Relaxed structures: amorphous Si6Se73S21

A learned potential made each cell by melting and quenching, and DFT then relaxed it at 0 K.

A cell of the glass, with its volume free (21 S, 73 Se and 6 Si atoms), relaxed in r2SCAN+rVV10:
100
Lattice="14.2632 0 0 0 14.2632 0 0 0 14.2632" pbc="T T T"
Se 7.169 7.783 0.111
S 4.296 0.963 0.159
Se 11.808 2.243 0.177
Se 2.075 0.756 0.409
Se 5.639 4.583 0.392
Se 8.768 0.029 0.637
Se 10.585 8.323 0.788
S 2.352 7.444 1.033
Se 12.727 9.245 0.995
Se 7.454 11.261 1.061
S 7.291 5.851 1.183
Se 12.083 4.23 1.399
Se 11.957 11.472 1.377
Si 5.132 0.112 1.942
S 1.784 4.143 1.931
Se 1.731 11.413 1.913
Se 4.13 8.435 1.968
Se 5.462 12.065 1.998
Si 1.962 13.683 2.229
Se 6.895 1.463 2.475
Si 1.727 6.159 2.662
Se 10.295 6.936 2.688
Se 9.905 13.243 3.044
Se 14.243 0.132 3.103
Se 4.897 6.574 3.176
Se 5.447 3.161 3.503
S 3.634 14.219 3.457
Se 12.834 3.624 3.559
Se 13.932 6.613 3.606
Se 10.043 1.158 3.971
S 0.109 8.798 3.985
Se 13.827 12.269 4.051
S 3 6.356 4.345
Se 9.447 8.347 4.325
S 11.106 4.489 4.844
Se 6.587 11.732 4.913
S 10.322 11.93 4.903
Se 4.803 10.278 5.289
S 1.946 2.339 5.365
Se 11.611 0.875 5.701
Si 5.86 2.892 5.704
Se 11.361 8.823 5.71
Se 1.347 9.043 5.749
Se 8.029 5.35 6.033
Se 0.385 3.74 6.162
S 7.903 3.124 6.268
Se 0.121 12.563 6.319
Se 2.411 13.062 6.398
Si 10.341 13.38 6.454
S 4.922 1.185 6.636
S 4.645 4.413 6.583
Se 11.83 5.399 6.671
Se 8.197 14.086 6.846
Si 3.412 2.698 6.872
Se 3.643 11.185 7.141
Se 7.477 11.878 7.181
Se 9.956 9.256 7.547
Se 0.001 9.395 7.71
Se 10.788 3.664 8.12
S 7.564 6.076 8.065
Se 5.556 7.056 8.079
Se 0.212 2.658 8.25
Se 11.39 12.314 8.243
Se 6.05 9.258 8.544
Se 13.089 13.908 8.732
Se 2.453 3.083 8.919
Se 1.068 7.907 9.172
Se 10.771 7.924 9.316
S 14.143 6.022 9.414
Se 2.484 14.039 9.517
Se 5.868 13.468 9.746
Se 7.537 2.064 9.883
S 11.561 3.476 10.147
Se 2.652 11.769 10.139
Se 8.073 12.741 10.148
Se 12.233 9.435 10.398
Se 9.231 0.609 10.458
Se 7.347 8.891 10.714
S 12.81 0.189 11.002
Se 5.269 5.121 10.987
Se 5.835 1.058 11.204
Se 0.14 1.65 11.287
Se 0.625 11.422 11.335
S 13.775 5.778 11.413
Se 10.302 4.597 11.518
S 2.04 0.541 11.565
Se 10.6 10.213 11.999
Se 11.812 6.438 12.122
Se 5.979 10.186 12.102
Se 3.67 6.072 12.26
S 10.887 12.321 12.317
Se 8.645 7.478 12.623
Se 6.55 3.791 12.717
S 2.505 4.119 12.714
Se 1.577 9.9 12.825
Se 7.385 11.875 13.035
Se 12.625 12.612 13.725
Se 9.518 2.018 13.95
Se 0.915 4.474 14.143
Se 3.062 11.086 14.202

A cell of the glass, with its volume free (21 S, 73 Se and 6 Si atoms), relaxed in r2SCAN+rVV10:
100
Lattice="14.4708 0 0 0 14.4708 0 0 0 14.4708" pbc="T T T"
S 0.911 4.17 0.065
Si 2.405 5.713 0.247
Se 7.094 7.721 0.326
Se 13.514 5.365 0.476
Se 10.474 6.632 0.574
Se 1.51 7.785 0.589
Se 4.755 8.254 0.639
Se 13.381 1.471 0.714
Se 5.389 11.778 0.716
Se 4.585 3.555 0.93
Se 1.066 0.649 1.245
Se 11.963 14.201 1.351
Se 8.342 13.659 1.506
Se 8.39 11.389 1.869
S 3.612 5.309 1.98
Se 11.727 9.447 2.038
Se 14.385 6.821 2.079
Se 7.257 6.32 2.209
Se 0.886 11.185 2.272
Se 4.486 1.791 2.397
S 4.536 11.54 2.728
Se 2.639 12.669 2.699
Se 10.664 11.384 2.761
Se 11.366 4.741 3.32
Se 6.704 1.963 3.378
Se 1.282 3.201 3.446
Se 7.357 14.284 3.656
Se 6.622 7.504 4.078
Se 11.991 8.403 4.186
Se 14.04 1.971 4.383
Se 9.908 3.346 4.376
Se 10.41 6.722 4.357
Se 8.437 9.053 4.426
Se 0.15 10.599 4.423
Se 0.799 8.36 4.795
Se 10.721 14.052 4.855
Se 3.127 8.465 5.091
Se 1.726 4.782 5.274
Se 7.18 10.774 5.412
Se 12.715 13.081 5.622
Se 4.127 0.814 5.69
Se 4.146 11.801 6.006
Se 11.087 2.77 6.401
Se 0.448 1.839 6.596
Se 9.913 0.791 6.689
S 0.291 4.066 6.727
Se 2.835 13.722 6.72
Se 6.885 3.109 6.76
Se 11.72 11.271 6.751
Si 3.205 9.908 6.891
Se 5.856 1.221 7.41
Se 12.458 8.088 7.408
S 10.285 8.539 7.622
Se 5.448 4.981 7.668
Se 7.384 10.177 7.679
Se 1.31 10.537 8.001
Se 4.524 8.612 8.223
Se 3.769 3.757 8.533
S 12.499 6.127 8.482
Se 8.412 11.999 8.831
Se 9.919 4.166 8.95
Se 1.562 6.852 8.859
Se 12.419 11.6 9.043
Se 13.41 2.697 9.486
Se 12.189 13.829 9.497
Se 8.61 2.345 9.607
S 9.951 8.703 9.649
Si 1.447 8.958 9.698
Se 4.683 12.255 9.731
Se 1.145 13.947 9.802
Si 13.985 6.73 9.888
Se 1.091 1.807 10.036
S 8.632 7.193 10.081
Si 4.571 10.001 10.058
Si 6.788 11.73 10.443
S 10.146 13.907 10.567
Se 4.537 3.09 10.719
S 9.727 5.596 10.702
Se 13.924 8.832 10.819
S 6.468 9.67 10.992
S 9.925 1.332 11.165
S 2.858 9.48 11.227
S 12.785 3.788 11.293
S 14.065 5.377 11.55
Se 6.364 0.415 11.686
Se 0.303 13.015 11.792
Se 2.789 3.811 12.035
Se 7.404 12.819 12.356
S 3.56 5.774 12.922
Se 8.498 3.923 12.963
Se 11.092 7.874 13.039
Se 10.038 9.915 13.013
Se 11.939 11.439 13.049
S 2.058 12.993 13.149
S 6.227 1.449 13.632
Se 11.089 13.487 13.732
S 2.23 0.43 13.847
Se 10.511 4.513 13.969
S 4.444 10.107 14.037
S 8.002 2.112 14.307

A cell of the glass, with its volume free (21 S, 73 Se and 6 Si atoms), relaxed in r2SCAN+rVV10:
100
Lattice="14.5162 0 0 0 14.5162 0 0 0 14.5162" pbc="T T T"
Se 13.636 3.734 0.107
S 14.192 10.708 0.16
S 0.727 2.331 0.725
Se 11.087 9.905 0.747
Se 4.486 11.042 0.878
S 9.781 6.455 0.993
Se 7.828 11.892 1.065
Se 4.142 0.427 1.308
Se 4.401 2.741 1.36
Se 13.502 12.455 1.372
Se 7.66 6.46 1.626
Se 12.106 3.519 1.84
Se 4.22 6.224 2.048
S 6.241 10.657 2.08
Se 9.584 10.86 2.276
S 2.014 5.788 2.677
Se 8.936 0.488 2.879
Se 6.117 2.989 2.964
Se 12.832 5.492 3.012
Se 2.01 9.535 2.971
Se 1.683 11.798 3.244
Se 3.06 0.379 3.472
S 7.475 7.67 3.473
Se 13.43 0.443 3.844
Se 10.844 6.406 3.815
Se 7.024 14.291 3.905
Se 0.287 8.611 4.357
Se 3.556 12.878 4.425
Se 10.031 1.735 4.67
Se 0.196 2.179 4.695
Se 1.706 5.378 4.73
Se 4.965 3.575 4.923
Se 8.048 12.274 4.877
S 5.066 5.796 5.099
Se 11.129 10.725 5.115
Se 7.219 6.367 5.23
S 6.486 10.854 5.431
Se 8.214 2.801 5.606
Se 13.184 3.653 5.791
S 1.391 7.409 5.761
Se 13.451 13.632 5.854
Se 11.256 12.913 6.029
Se 10.845 5.967 6.136
Se 12.142 7.729 6.973
Se 10.551 9.443 7.002
Se 5.932 14.451 7.129
Se 3.711 1.023 7.175
Se 0.307 10.927 7.358
Se 7.483 1.554 7.568
Se 6.359 10.756 7.621
Se 4.662 8.155 7.715
Se 3.621 10.301 7.775
Se 11.067 1.517 7.875
Se 13.03 2.896 7.977
Se 4.026 3.044 8.096
S 1.533 9.536 8.521
Se 3.138 6.604 8.563
Se 7.835 6.466 8.687
S 13.99 12.344 8.815
Se 9.428 4.748 9.05
Se 14.235 6.375 9.312
Se 12.276 11.113 9.587
Se 3.016 13.188 9.58
Se 10.537 1.766 10.107
Se 9.171 12.627 10.126
Se 2.262 3.437 10.261
Se 10.927 7.961 10.495
Se 7.569 9.628 10.6
S 5.444 4.776 10.735
S 2.931 7.283 10.733
S 1.666 14.511 10.658
Si 6.893 6.332 10.775
Si 10.128 5.864 10.919
S 6.753 0.928 10.986
Si 12.766 6.734 11.027
S 5.903 8.222 10.964
Se 12.221 0.39 11.055
Si 1.036 6.393 11.196
Se 3.527 11.53 11.276
Se 2.988 1.598 11.482
Si 10.891 13.135 11.569
S 11.836 4.929 11.747
Se 1.471 10.575 11.689
S 12.246 11.473 11.772
S 1.185 4.506 12.107
Si 8.074 12.634 12.133
Se 6.035 13.648 12.092
Se 7.417 2.396 12.44
Se 8.417 5.909 12.412
Se 14.173 7.608 12.593
Se 5.548 3.805 12.728
Se 7.769 10.507 12.899
Se 9.652 13.665 13.44
Se 4.723 9.437 13.634
Se 0.534 0.653 13.838
Se 2.802 8.106 13.948
S 1.481 11.223 13.915
Se 10.004 8.157 14.133
Se 12.992 14.153 14.367
S 3.651 6.135 14.463

A cell of the glass, with its volume free (21 S, 73 Se and 6 Si atoms), relaxed in r2SCAN+rVV10:
100
Lattice="14.443 0 0 0 14.443 0 0 0 14.443" pbc="T T T"
Se 4.123 5.038 0.227
Se 7.176 14.031 0.181
Se 13.351 12.499 0.273
S 6.621 8.098 0.428
Se 3.344 0.26 0.457
Se 4.803 11.287 0.588
Se 13.159 1.748 0.657
Se 0.961 6.814 0.753
Se 7.533 4.211 0.859
Se 9.879 4.688 1.019
S 12.753 9.383 1.806
Se 12.816 5.727 2.181
S 3.626 1.371 2.297
Se 11.452 7.689 2.252
Se 1.776 12.152 2.274
Se 0.254 1.995 2.405
Se 3.877 6.016 2.356
Si 7.176 8.58 2.429
S 8.813 9.955 2.399
Se 5.743 1.615 2.925
Se 7.73 6.521 3.186
Se 1.437 10.004 3.203
S 13.714 10.046 3.523
S 14.03 0.339 3.762
Se 5.603 9.55 3.817
Se 6.24 13.901 3.788
Se 5.045 4.836 3.951
S 9.741 0.132 4.079
Se 11.739 2.818 4.088
Se 1.349 13.553 4.141
Se 12.619 4.981 4.406
Si 9.103 10.209 4.517
S 10.894 11.383 4.547
Se 1.423 4.417 4.789
Se 8.311 1.536 4.992
Se 3.455 3.369 5.028
Se 9.664 3.646 5.222
Se 4.367 13.724 5.251
Si 7.633 7.026 5.424
Se 7.366 11.403 5.451
Si 10.22 13.099 5.625
Se 5.625 8.134 5.824
Se 9.511 8.338 5.776
Se 1.028 7.869 6.025
Se 13.061 8.009 6.072
Se 11.993 14.213 6.498
Se 7.633 5.148 6.62
S 1.399 5.811 6.574
S 8.673 12.576 6.942
Se 1.913 1.03 7.008
Se 11.186 3.566 7.173
Se 5.098 13.114 7.399
Se 14.234 2.014 7.501
Se 4.198 10.984 7.647
S 6.026 1.979 7.762
Se 4.894 6.293 7.968
Se 12.416 7.054 8.074
S 12.979 12.955 8.06
Se 1.99 11.624 8.293
Se 10.804 10.378 8.657
Se 0.405 3.823 8.784
S 3.613 7.941 8.78
S 4.464 2.622 8.912
Se 7.355 0.708 9.023
Se 2.959 1.007 9.099
Se 10.298 4.363 9.14
Se 8.474 9.777 9.172
Se 8.562 7.524 9.625
Se 12.194 8.865 9.646
Se 12.768 14.103 9.92
Se 2.088 6.968 9.967
S 10.016 2.494 10.331
Se 5.563 5.906 10.278
Se 1.684 11.006 10.495
S 8.042 2.127 10.571
Se 10.685 13.485 10.779
Se 0.563 2.928 10.992
Se 3.514 5.216 10.992
Se 13.865 6.047 11.72
S 7.497 12.022 11.682
S 8.157 7.394 11.81
S 13.276 3.892 11.928
Se 11.152 11.472 11.904
Se 2.801 12.656 11.895
Se 4.876 9.433 12.009
Se 6.231 13.694 12.562
Se 10.006 7.519 12.986
Se 3.144 1.957 13.189
S 8.017 10.826 13.243
Si 3.517 10.889 13.161
Se 10.499 5.233 13.308
S 7.651 2.871 13.574
Se 14.003 0.071 13.703
Se 13.582 7.169 13.723
Se 1.565 9.89 13.689
Si 6.161 9.91 13.819
Se 2.726 7.794 13.997
Se 11.107 12.145 14.139
Se 8.871 1.146 14.168
Se 2.143 3.757 14.235

A cell of the glass, with its volume free (21 S, 73 Se and 6 Si atoms), relaxed in r2SCAN+rVV10:
100
Lattice="14.5939 0 0 0 14.5939 0 0 0 14.5939" pbc="T T T"
S 14.144 10.783 0.009
Se 6.085 1.809 0.126
Se 7.031 10.11 0.084
Se 2.031 12.831 0.169
Se 2.718 3.616 0.309
Se 1.576 7.825 0.453
Se 11.909 3.044 0.566
Se 3.322 9.392 0.599
Se 6.916 14.324 0.626
Se 4.409 5.261 0.695
Se 3.111 0.095 0.967
Se 7.488 3.311 1.308
Se 6.648 8.145 1.373
Se 14.414 9.083 1.401
Se 9.956 10.778 1.645
Se 1.179 0.794 2.307
Se 5.687 4.325 2.448
Se 4.675 8.888 2.438
S 12.917 12.799 2.444
Se 6.088 13.86 2.812
Se 12.404 3.003 2.863
Se 11.941 10.878 2.946
Se 8.22 10.943 3.21
Se 1.27 4.225 3.438
Se 3.006 5.735 3.644
Se 11.118 1.217 3.687
Se 8.101 13.224 3.794
Se 1.161 11.497 4.004
Se 1.873 1.996 4.128
Se 12.769 14.203 4.141
S 8.884 4.959 4.387
Se 1.827 9.408 4.866
Se 12.039 6.442 5.079
S 6.441 7.432 5.309
Se 1.955 13.015 5.61
Se 5.678 11.148 5.791
Se 10.817 12.129 5.757
Si 7.6 5.728 5.902
Si 10.336 5.19 5.966
Se 2.837 6.393 5.963
Se 13.16 3.302 6.092
Se 0.057 8.949 6.321
Se 9.261 10.418 6.264
Se 5.088 13.369 6.41
Se 8.524 0.609 6.458
Se 13.726 5.529 6.465
Si 5.014 6.393 6.533
S 5.996 4.493 6.6
S 11.099 3.435 6.934
Se 10.375 13.981 7.19
S 9.045 6.032 7.447
Se 0.469 12.779 7.433
Se 13.896 0.199 7.604
Se 6.821 14.157 7.748
S 6.125 10.324 7.77
Se 9.849 9.388 8.274
S 1.001 9.559 8.265
S 4.422 9.366 8.372
Se 1.988 2.738 8.537
Se 3.936 1.475 8.578
Se 4.959 7.229 8.667
S 12.973 7.783 9.05
Se 0.328 1.303 9.405
S 1.405 6.063 9.539
Si 0.441 7.976 9.561
Se 9.543 11.122 9.828
Se 9.601 1.055 9.853
Se 12.404 4.401 10.05
Se 2.983 12.539 10.035
Se 11.814 11.659 10.205
S 12.061 6.473 10.431
S 4.954 1.854 10.555
S 11.487 0.636 10.933
Se 6.767 5.803 10.96
Se 8.684 2.788 11.239
Se 4.629 11.329 11.194
Se 1.018 12.131 11.273
Se 4.685 4.876 11.367
S 1.024 8.664 11.484
Se 12.509 9.855 11.492
Se 14.192 3.711 11.632
Si 1.643 6.616 11.589
Se 7.048 13.898 11.552
Se 3.604 1.159 12.149
Se 9.436 8.98 12.24
S 3.622 6.629 12.384
Se 9.012 12.832 12.425
Se 7.07 9.205 12.541
S 5.433 12.844 12.602
Si 10.32 0.114 12.658
S 2.509 3.03 12.784
Se 0.008 5.595 12.888
Se 0.752 13.741 12.927
Se 7.529 4.992 13.136
Se 9.808 5.436 13.058
S 9.205 1.838 13.193
Se 12.151 10.589 13.716
Se 10.016 7.559 14.023
Se 13.001 1.19 14.248
S 11.45 14.192 14.376

A cell of the glass, with its volume free (21 S, 73 Se and 6 Si atoms), relaxed in r2SCAN+rVV10:
100
Lattice="14.4326 0 0 0 14.4326 0 0 0 14.4326" pbc="T T T"
Se 8.888 5.184 0.14
Si 8.626 11.687 0.227
S 1.514 6.211 0.268
Se 11.619 3.189 0.617
Se 0.454 4.327 0.562
Se 12.681 5.236 0.975
S 8.875 9.776 1.121
Se 1.997 9.564 1.452
Se 9.851 13.127 1.526
Se 12.663 9.043 1.753
S 6.089 12.875 1.831
S 3.665 8.196 1.986
Se 2.494 13.688 1.979
Se 13.548 0.749 2.141
Se 6.943 1.767 2.185
Si 2.462 6.434 2.237
S 8.897 4.868 2.338
Se 11.174 7.509 2.719
Se 6.902 4.043 2.766
S 3.612 4.933 2.94
Se 0.377 13.325 2.91
Se 5.128 11.348 3.092
Se 0.557 7.136 3.38
Se 1.281 3.26 3.514
Se 7.011 8.183 3.555
S 13.693 2.236 3.741
Se 9.969 1.187 4.113
Se 6.925 10.444 4.31
Se 11.878 11.965 4.44
Se 10.166 8.838 4.452
Se 7.699 0.358 5.07
Se 1.151 10.994 5.073
S 2.58 9.352 5.304
Se 12.106 9.817 5.345
Se 3.163 14.152 5.345
Se 11.527 6.125 5.45
Se 6.774 6.876 5.46
Se 1.432 7.474 5.522
Se 3.984 1.952 5.575
S 9.767 5.053 5.564
S 10.843 2.042 5.798
Se 1.992 3.104 5.791
S 4.558 6.678 5.837
S 13.297 4.741 6.062
Se 10.665 12.985 6.226
S 6.977 3.433 6.549
Se 4.663 12.893 6.59
Se 11.905 0.295 7.002
Se 7.813 1.389 7.063
Se 0.887 12.265 7.07
Se 7.595 11.394 7.502
Si 13.443 5.558 7.996
Se 4.295 6.891 7.993
Se 13.301 11.807 8.147
Se 5.742 3.86 8.278
Se 13.979 7.765 8.279
S 8.248 7.864 8.422
Se 6.738 9.481 8.528
Se 3.347 9.073 8.68
Se 3.942 13.107 8.842
Se 1.069 0.994 9.034
S 11.545 5.574 9.004
S 0.516 4.527 9.096
Se 8.616 12.816 9.107
Se 13.875 2.571 9.408
Se 5.51 0.145 9.798
Se 7.354 4.709 9.79
Si 12.44 7.276 9.943
Se 13.831 10.62 10.111
Se 11 9.021 10.363
Se 9.053 7.682 10.461
Se 2.18 8.233 10.484
S 7.047 13.242 10.618
Se 11.911 13.935 10.922
Se 2.184 0.865 11.179
Se 9.152 1.853 11.16
Se 0.894 12.081 11.175
S 10.71 3.435 11.428
Se 7.288 3.226 11.593
Se 4.772 6.005 11.571
Se 3.224 4.288 11.799
Se 13.36 6.496 11.902
Si 13.826 13.515 12.145
Se 3.724 8.009 12.247
S 0.519 0.862 12.626
Se 9.565 11.636 12.553
Se 12.225 2.722 12.802
Se 13.857 8.589 12.858
Si 11.064 13.324 12.961
Se 8.298 8.678 13.638
S 12.905 12.835 13.95
Se 11.926 9.281 13.966
Se 4.252 1.462 14.082
Se 3.469 3.673 14.096
Se 2.243 12.775 14.239
Se 9.878 0.375 14.266
Se 6.574 1.603 14.298
Se 7.17 6.782 14.293
Se 3.311 10.713 14.261
S 6.566 12.214 14.363
